Relaxed crystal structures

RbCoO2 (Pna21), relaxed in r2SCAN+U:
{"group": "Pna2_1", "cell": {"a": 5.712, "b": 8.2, "c": 5.619}, "sites": [["Rb", "4a", 0.5481, 0.122, 0.485], ["Co", "4a", -0.0018, 0.1281, -0.0163], ["O", "4a", 0.0453, 0.0562, 0.2843], ["O", "4a", 0.2914, 0.2177, 0.8937]]}

Cs2Co2O5 (Cmc21), relaxed in r2SCAN+U:
{"group": "Cmc2_1", "cell": {"a": 8.674, "b": 13.907, "c": 5.837}, "sites": [["Cs", "4a", 0, 0.4115, 0.72], ["Cs", "4a", 0, 0.0937, 0.2247], ["Co", "8b", 0.205, 0.3175, 0.211], ["O", "8b", 0.2585, 0.2665, 0.4823], ["O", "4a", 0, 0.34, 0.2211], ["O", "8b", 0.2878, 0.4263, 0.1581]]}

Cs2CoO3 (C2/m), relaxed in r2SCAN+U:
{"group": "C2/m", "cell": {"a": 13.024, "b": 5.994, "c": 6.827, "beta": 92.78}, "sites": [["Cs", "4i", 0.0807, 0, 0.747], ["Cs", "4i", 0.3767, 0, 0.6894], ["Co", "4i", 0.2644, 0, 0.1562], ["O", "4e", 0.25, 0.25, 0], ["O", "4i", 0.1681, 0, 0.327], ["O", "4i", 0.39, 0, 0.2588]]}
